Relaxed structures: I-42m Cu2ZnSiTe4(001) on F-43m AlSb(100)

1 cell of Cu2ZnSiTe4(001) on 2 of AlSb(100), with [100] along [001]; the film is strained by +3.6% and +3.6% in the plane and −4.5% along its normal. The learned potential PET-MAD placed the film on the substrate, for up to three pairs of terminations. DFT then relaxed up to 6 Å on each side of the interface, with the rest of the substrate held and the rest of the film rigid, and the same atoms of each slab alone.

The interface (16 Al, 8 Cu, 16 Sb, 4 Si, 16 Te and 4 Zn atoms), relaxed in r2SCAN+rVV10:
64
Lattice="4.3594 4.3594 0 -4.3594 4.3594 0 0 0 57.6" pbc="T T F"
Sb -1.899 4.371 6.515
Sb 1.915 4.372 6.509
Al 0.007 0.039 7.247
Al -2.176 2.189 8.095
Al -2.163 6.553 8.095
Sb 0.01 2.143 9.687
Sb 0.01 6.577 9.693
Al 0 0 11.225
Al 0 4.359 11.225
Sb -2.18 4.359 12.766
Sb 2.18 4.359 12.766
Al -2.18 2.18 14.308
Al 2.18 2.18 14.308
Sb 0 2.18 15.849
Sb 0 6.539 15.849
Al 0 0 17.39
Al 0 4.359 17.39
Sb -2.18 4.359 18.931
Sb 2.18 4.359 18.931
Al -2.18 2.18 20.473
Al 2.18 2.18 20.473
Sb 0 2.18 22.014
Sb 0 6.539 22.014
Al 0 0 23.555
Al 0 4.359 23.555
Sb -2.181 4.339 25.088
Sb 2.18 4.371 25.089
Al -2.181 6.534 26.593
Al 2.179 6.534 26.661
Sb 0.037 2.055 28.168
Sb -0.04 6.649 28.167
Al -0.001 4.352 29.395
Cu -0.002 8.711 29.62
Te -2.223 4.312 31.037
Te 2.22 4.388 31.038
Si 2.178 6.53 32.511
Zn -2.182 6.53 32.559
Te -0.089 2.159 34.015
Te 0.085 6.538 34.014
Cu -0.001 4.348 35.368
Cu -0.002 8.705 35.367
Te 2.177 4.271 36.711
Te -2.18 4.437 36.708
Si -2.183 6.533 38.193
Zn 2.173 6.534 38.197
Te 0.079 2.167 39.678
Te -0.088 6.529 39.681
Cu -0.002 4.346 41.021
Cu -0.001 8.708 41.022
Te -2.182 4.271 42.364
Te 2.179 4.437 42.362
Si 2.176 6.533 43.846
Zn 2.173 2.175 43.851
Te -0.088 2.17 45.335
Te 0.079 6.526 45.332
Cu -0.001 4.348 46.675
Cu -0.002 8.705 46.675
Te 2.165 4.274 48.023
Te -2.166 4.428 48.02
Si 2.172 2.173 49.507
Zn 2.172 6.531 49.567
Te 0.118 1.946 51.031
Te -0.135 6.761 51.029
Cu -0.005 4.353 51.099

The strained slab of I-42m Cu2ZnSiTe4(001) alone (8 Cu, 4 Si, 16 Te and 4 Zn atoms), relaxed in r2SCAN+rVV10:
32
Lattice="4.3594 4.3594 0 -4.3594 4.3594 0 0 0 33.6" pbc="T T F"
Cu -0.003 8.706 6.649
Te -1.964 4.221 6.778
Te 1.958 4.468 6.777
Zn -2.185 6.524 8.26
Si 2.176 6.524 8.31
Te -0.083 2.152 9.805
Te 0.073 6.537 9.803
Cu -0.005 4.345 11.146
Cu -0.006 8.702 11.146
Te 2.173 4.268 12.489
Te -2.184 4.434 12.486
Si -2.187 6.53 13.971
Zn 2.169 6.531 13.975
Te 0.075 2.163 15.457
Te -0.092 6.526 15.46
Cu -0.006 4.343 16.799
Cu -0.005 8.704 16.8
Te -2.186 4.268 18.143
Te 2.176 4.434 18.14
Zn 2.169 2.172 19.629
Si 2.172 6.53 19.625
Te -0.092 2.167 21.113
Te 0.075 6.523 21.11
Cu -0.005 4.345 22.454
Cu -0.006 8.702 22.453
Te 2.161 4.271 23.801
Te -2.17 4.424 23.799
Si 2.168 2.169 25.285
Zn 2.169 6.528 25.346
Te 0.114 1.943 26.809
Te -0.139 6.758 26.807
Cu -0.008 4.35 26.878

The interface (16 Al, 8 Cu, 16 Sb, 4 Si, 16 Te and 4 Zn atoms), relaxed in r2SCAN+rVV10:
64
Lattice="4.3594 4.3594 0 -4.3594 4.3594 0 0 0 60.48" pbc="T T F"
Sb 2.084 4.363 7.064
Al 2.192 2.814 9.078
Al 2.196 5.917 9.072
Sb 0.013 2.181 10.474
Sb 0.017 6.556 10.467
Al -4.339 4.366 12.03
Al -0.022 4.369 12.019
Sb -2.18 4.359 13.558
Sb 2.18 4.359 13.558
Al -2.18 2.18 15.1
Al 2.18 2.18 15.1
Sb 0 2.18 16.641
Sb 0 6.539 16.641
Al 0 0 18.182
Al 0 4.359 18.182
Sb -2.18 4.359 19.724
Sb 2.18 4.359 19.724
Al -2.18 2.18 21.265
Al 2.18 2.18 21.265
Sb 0 2.18 22.806
Sb 0 6.539 22.806
Al 0 0 24.347
Al 0 4.359 24.347
Sb -2.18 4.359 25.889
Sb 2.18 4.359 25.889
Al -2.179 2.195 27.435
Al -2.151 6.532 27.406
Sb -0.007 6.422 28.95
Sb 0.027 2.128 28.996
Al -0.063 8.614 30.477
Al 0.787 4.414 30.577
Sb -1.689 3.453 31.24
Cu 2.578 5.26 31.986
Te 0.466 0.839 33.365
Te 0.348 5.43 33.425
Zn 0.509 3.187 34.869
Si 0.515 7.498 34.919
Te -1.74 3.159 36.392
Te 2.752 3.154 36.383
Cu -1.678 5.336 37.74
Cu 2.68 5.334 37.74
Te 0.503 1.065 39.081
Te 0.5 5.259 39.083
Si 0.499 3.162 40.565
Zn 0.496 7.522 40.57
Te -1.598 3.155 42.051
Te 2.594 3.158 42.054
Cu -1.679 5.334 43.394
Cu 2.682 5.336 43.394
Te 0.5 0.9 44.737
Te 0.503 5.425 44.734
Zn 0.496 3.163 46.223
Si 0.499 7.521 46.219
Te -1.765 3.158 47.708
Te 2.762 3.155 47.704
Cu -1.678 5.336 49.048
Cu 2.68 5.334 49.047
Te 0.516 1.056 50.393
Te 0.488 5.262 50.395
Si 0.495 3.16 51.879
Zn 0.495 7.519 51.94
Te -1.558 2.934 53.403
Te 2.548 3.389 53.401
Cu -1.681 5.341 53.472
